Relaxed structures from a DFT study of gaseous CF3CH2CH3; name: 1,1,1-trifluoropropane

They can include metastable forms and fragments. An ion may have rearranged or come apart. Learned potentials proposed many of the starting structures.

The neutral form of the molecule with SMILES CCC(F)(F)F (3 C, 3 F and 5 H atoms, singlet), relaxed in ωB97X-D3(BJ):
11
pbc="F F F"
C -1.278 0.116 -0.301
C -0.07 -0.43 0.452
C 1.232 0.175 -0.018
F 1.257 1.513 0.145
F 1.46 -0.066 -1.325
F 2.281 -0.325 0.665
H -2.191 -0.35 0.072
H -1.369 1.196 -0.168
H -1.202 -0.093 -1.37
H -0.143 -0.225 1.522
H 0.022 -1.511 0.325

The cation of the molecule with SMILES CCC(F)(F)F (3 C, 3 F and 5 H atoms, charge +1, doublet), relaxed in ωB97X-D3(BJ):
11
pbc="F F F"
C -1.301 0.127 -0.316
C -0.26 -0.499 0.5
C 1.454 0.262 -0.08
F 1.319 1.52 0.147
F 1.521 -0.062 -1.324
F 2.295 -0.341 0.684
H -2.222 -0.36 0.077
H -1.427 1.196 -0.142
H -1.255 -0.126 -1.375
H -0.148 -0.186 1.539
H 0.024 -1.531 0.288

The neutral form of the molecule with SMILES C[CH]C(F)(F)F (3 C, 3 F and 4 H atoms, doublet), relaxed in ωB97X-D3(BJ):
10
pbc="F F F"
C -1.232 0.45 -0.192
C 0.059 -0.155 -0.601
C 1.15 -0.323 0.388
F 1.487 0.846 0.981
F 2.264 -0.824 -0.174
F 0.801 -1.162 1.396
H -1.079 1.277 0.505
H -1.866 -0.289 0.318
H -1.785 0.815 -1.059
H 0.2 -0.633 -1.562

The cation of the molecule with SMILES C[CH]C(F)(F)F (3 C, 3 F and 4 H atoms, charge +1, singlet), relaxed in ωB97X-D3(BJ):
10
pbc="F F F"
C -1.062 -0.638 0.549
C -0.191 0.405 0.322
C 1.129 0.229 -0.452
F 1.18 -0.964 -1.031
F 1.231 1.177 -1.369
F 2.099 0.344 0.442
H -1.959 -0.482 1.146
H -1.198 0.16 -0.492
H -0.852 -1.626 0.145
H -0.376 1.394 0.74

The anion of the molecule with SMILES C[CH]C(F)(F)F (3 C, 3 F and 4 H atoms, charge -1, singlet), relaxed in ωB97X-D3(BJ):
10
pbc="F F F"
C -1.195 0.484 -0.214
C 0.153 -0.002 -0.709
C 1.11 -0.279 0.301
F 1.407 0.775 1.147
F 2.314 -0.748 -0.161
F 0.801 -1.306 1.312
H -1.086 1.371 0.422
H -1.78 -0.251 0.376
H -1.83 0.786 -1.057
H 0.104 -0.831 -1.418

The neutral form of the molecule with SMILES [CH2]CC(F)(F)F (3 C, 3 F and 4 H atoms, doublet), relaxed in ωB97X-D3(BJ):
10
pbc="F F F"
C -1.401 0.297 0.196
C -0.247 -0.524 -0.262
C 1.097 0.126 0.031
F 1.281 0.329 1.348
F 1.223 1.319 -0.579
F 2.113 -0.649 -0.397
H -1.811 1.069 -0.442
H -1.756 0.222 1.215
H -0.275 -0.69 -1.342
H -0.226 -1.499 0.232

The anion of the molecule with SMILES [CH2]CC(F)(F)F (3 C, 3 F and 4 H atoms, charge -1, singlet), relaxed in ωB97X-D3(BJ):
10
pbc="F F F"
C -1.566 0.293 0.02
C -0.303 -0.398 -0.456
C 1.025 -0.009 0.173
F 1.089 -0.236 1.508
F 1.355 1.295 -0.003
F 2.089 -0.714 -0.355
H -1.488 1.379 -0.146
H -1.707 0.121 1.098
H -0.138 -0.245 -1.533
H -0.355 -1.486 -0.307
